Relaxed structures: WSTe on MoSTe

In the stack, the two sheets are strained by up to about 3% to share a cell.

The stack (Mo7S14Te14W7), relaxed in r2SCAN+rVV10:
42
Lattice="8.8679 0 0 -4.4339 7.6798 0 0 0 24.7046" pbc="T T F"
S 3.801 0.731 7
S 0.633 1.829 7
S 6.334 2.926 7
S 3.167 4.023 7
S 0 5.12 7
S -3.167 6.217 7
S 2.534 7.314 7
Mo 0 0 8.468
Mo 5.701 1.097 8.469
Mo 2.534 2.194 8.468
Mo -0.633 3.291 8.468
Mo 5.068 4.389 8.468
Mo 1.9 5.486 8.468
Mo -1.267 6.583 8.468
Te 3.8 0.732 10.361
Te 0.635 1.829 10.359
Te 6.334 2.924 10.36
Te 3.168 4.024 10.359
Te -0.001 5.119 10.358
Te -3.167 6.216 10.36
Te 2.533 7.315 10.36
Te 5.378 0.902 14.332
Te -0.325 1.999 14.333
Te 2.843 3.094 14.333
Te 6.01 4.193 14.333
Te 0.311 5.29 14.335
Te 3.478 6.386 14.333
Te -2.223 7.484 14.333
W 0.31 0.17 16.229
W 3.477 1.267 16.229
W 6.644 2.365 16.229
W 0.943 3.461 16.23
W 4.11 4.558 16.229
W -1.59 5.656 16.229
W 1.577 6.753 16.229
S 5.377 0.901 17.704
S -0.323 1.999 17.704
S 2.844 3.096 17.704
S 6.011 4.193 17.704
S 0.31 5.29 17.704
S 3.477 6.387 17.704
S -2.224 7.484 17.704
